Relaxed structures from a DFT study of these cases:
- a Si dangling bond (backed by three Si, a centre of the Pb family) with N in place of the Si near the interface of SiO2 on Si0.75Ge0.25(110) strained to Si
- a Si dangling bond (backed by three Si, a centre of the Pb family) near the interface of SiO2 on Si0.75Ge0.25(110) strained to Si

They can include metastable forms and reference structures, such as a clean host or a free molecule. Learned potentials proposed many of the starting structures, and made any amorphous part.

A periodic cell (Ge24H5NO73Si127, charge -1, net moment 1 μB), relaxed in HSE06:
230
Lattice="10.8886 0 0 0 11.5491 0 -0.1192 0.8476 31.2664" pbc="T T T"
Si 1.506 4.105 0.531
Si 7.902 2.129 0.664
Si 7.924 6.069 0.656
Si 2.854 6.152 0.727
Si 2.884 2.071 0.784
Si 1.692 11.461 0.797
Si 6.586 0.176 0.863
Si 6.654 4.11 0.858
Si 6.653 8.026 0.865
Si 1.672 8.274 0.898
Si 8.032 9.903 0.882
N 2.48 9.872 1.198
Si 9.495 2.145 2.438
Si 10.871 4.093 2.426
Si 9.488 6.022 2.447
Si -0.007 0.216 2.506
Si 3.701 9.897 2.538
Ge 0.002 7.967 2.613
Si 5.196 0.188 2.717
Si 3.992 6.017 2.748
Ge 5.238 8.036 2.746
Si 9.48 9.895 2.693
Si 3.995 2.178 2.802
Ge 5.369 4.101 2.828
Si 8.101 2.131 4.423
Si 1.229 4.139 4.472
Si 8.136 6.056 4.454
Si 1.173 0.234 4.561
Si 6.667 0.242 4.567
Si 2.608 6.022 4.621
Si 6.712 7.95 4.63
Ge 2.589 9.876 4.635
Ge 8.097 9.885 4.637
Ge 2.546 2.17 4.65
Si 6.845 4.102 4.65
Si 1.241 7.92 4.662
Si 9.419 6.088 6.44
Si 5.406 0.243 6.55
Si 10.79 0.223 6.518
Ge 9.396 2.139 6.459
Si 5.445 4.129 6.544
Ge 10.788 4.137 6.465
Si 4.04 6.019 6.499
Si 4.043 9.884 6.549
Ge 4.032 2.203 6.583
Si 5.378 7.95 6.564
Si 10.798 7.96 6.577
Si 9.451 9.874 6.598
Si 1.273 4.102 8.448
Ge 8.072 6.055 8.412
Ge 1.306 0.266 8.462
Si 6.749 0.26 8.473
Si 2.655 2.226 8.522
Si 8.08 2.181 8.462
Si 6.732 4.092 8.483
Ge 2.67 6.036 8.464
Si 1.298 7.994 8.477
Si 6.703 8.007 8.508
Si 2.696 9.868 8.485
Si 8.1 9.892 8.511
Si 3.974 2.21 10.448
Si 9.463 2.192 10.372
Ge 5.382 4.127 10.449
Si 10.845 4.086 10.392
Si 4.047 6.093 10.416
Ge 9.522 6.072 10.377
Si -0.008 8.029 10.432
Si 4.005 9.867 10.444
Si 9.492 9.91 10.404
Ge 5.369 11.821 10.43
Si 10.828 11.828 10.432
Si 5.395 7.992 10.463
Si 8.115 2.207 12.301
Si 1.298 4.118 12.327
Ge 2.656 6.081 12.343
Si 1.331 11.82 12.339
Si 2.658 2.203 12.382
Si 6.766 4.112 12.392
Ge 8.117 6.071 12.367
Si 1.287 8.04 12.393
Si 6.72 8.01 12.409
Si 2.691 9.912 12.399
Ge 8.141 9.915 12.376
Si 6.755 11.857 12.381
Ge 9.521 2.243 14.225
Si 4.052 2.201 14.281
Si 5.42 4.098 14.312
Si 0.005 4.182 14.279
Ge 4.099 6.095 14.312
Si 9.527 6.09 14.284
Si -0.039 8.007 14.338
Ge 0.012 11.802 14.332
Si 5.41 11.853 14.308
Si 5.42 8.065 14.376
Si 4.026 9.949 14.366
Si 9.477 9.891 14.361
Si 1.462 4.131 16.131
Si 2.783 2.199 16.239
Ge 8.206 2.221 16.248
Si 6.745 4.119 16.236
Ge 8.08 6.086 16.179
Si 8.076 9.94 16.249
Si 6.753 11.856 16.236
Si 2.734 6.066 16.253
Ge 1.304 8.004 16.344
Si 1.362 11.88 16.311
Si 6.69 8.053 16.369
Si 2.715 9.952 16.356
Si 0.2 4.229 18.05
Si 9.521 5.966 18.037
Si 9.681 2.359 18.149
Si 4.123 2.208 18.185
Si 5.458 4.13 18.204
Si 4.05 6.011 18.186
Si 10.658 8.007 18.231
Si 9.416 10.012 18.151
Si -0.02 11.847 18.23
Si 5.455 11.82 18.195
Si 5.297 7.973 18.35
Si 4.003 10.001 18.36
H 3.205 2.208 19.363
O 8.653 2.771 19.374
O 8.62 5.518 19.352
O 1.052 4.377 19.474
O 6.424 11.748 19.531
O 6.405 4.122 19.564
O 3.136 5.989 19.555
O 8.553 10.175 19.556
O 0.861 11.626 19.607
O 3.128 10.31 19.741
O 6.127 7.708 19.777
Si 7.979 4.141 19.914
Si 1.926 5.37 20.41
Si 0.29 7.959 20.502
Si 7.433 10.899 20.454
Si 1.774 10.688 20.556
O 1.043 6.595 20.981
O 1.077 9.295 20.977
H 9.868 7.98 21.179
Si 6.157 8.207 21.306
O 6.689 9.733 21.298
O 8.268 4.132 21.482
O 8.062 11.938 21.523
O 2.502 4.553 21.672
O 1.956 11.498 21.937
O 4.68 8.223 21.984
O 7.033 7.236 22.287
O 3.071 2.142 22.582
O 4.949 3.991 22.58
Si 3.35 3.724 22.734
Si 8.725 4.608 22.93
Si 7.697 0.85 23.025
O 9.212 6.159 22.996
Si 2.075 1.006 23.146
O 6.602 2.027 23.061
O 9.951 3.72 23.463
Si 8.149 7.284 23.482
O 0.698 1.698 23.647
Si 6.08 3.444 23.614
Si 4.491 8.363 23.582
O 8.463 8.877 23.647
O 9.03 1.282 23.8
O 7.365 4.41 23.809
O 7.034 11.166 23.796
O 3.278 9.348 23.922
Si 10.206 2.3 24.197
O 4.108 6.914 24.212
O 5.874 8.911 24.237
O 2.935 4.095 24.265
Si 7.273 9.712 24.404
O 2.694 11.814 24.45
H 0.503 9.155 24.818
O 0.864 10.04 24.857
Si 2.458 10.291 24.948
O 5.338 3.331 25.058
O 7.92 6.864 25.054
Si 3.888 3.858 25.56
O 10.131 2.552 25.804
Si 3.644 6.771 25.759
O 2.057 7.111 25.916
O 7.66 9.905 25.957
O 10.339 7.179 26.231
O 3.995 5.294 26.305
Si 8.853 6.494 26.329
O 9.118 4.9 26.398
O 3.25 2.76 26.537
O 2.998 10.049 26.456
H 6.824 12.248 26.542
O 4.481 7.88 26.566
Si 9.494 3.443 26.998
Si 0.864 6.965 26.998
Si 6.899 10.871 27.025
O 5.424 10.292 27.245
Si 4.174 9.304 27.274
O 8.152 2.807 27.657
O 1.008 5.528 27.67
O 8.122 7.045 27.656
O 1.41 1.355 27.841
Si 2.706 2.292 27.969
O 1.042 7.969 28.237
O 10.496 3.544 28.27
O 7.654 10.813 28.444
O 1.295 10.498 28.657
O 10.013 11.978 28.741
O 3.82 1.461 28.788
O 2.226 3.577 28.829
Si 0.848 4.418 28.813
O 3.884 8.9 28.815
O 7.393 4.954 28.946
O 9.824 9.373 28.9
Si 7.471 3.357 29.025
Si 7.412 6.551 29.017
Si 0.728 11.97 28.955
O 5.952 2.843 29.114
O 5.899 7.125 29.105
Si 0.523 9.176 29.139
Si 9.047 10.762 29.214
Si 4.835 2.012 29.917
Si 4.764 8.015 29.852
O 8.31 2.909 30.344
O 0.605 4.96 30.315
O 8.286 6.991 30.318
O 1.039 12.32 30.508
O 3.755 7.06 30.682
O 0.787 9.05 30.72
O 5.546 12.378 30.746
O 5.524 9.04 30.832
O 8.834 10.873 30.794
O 3.999 2.937 30.942
H 5.564 4.999 31.002
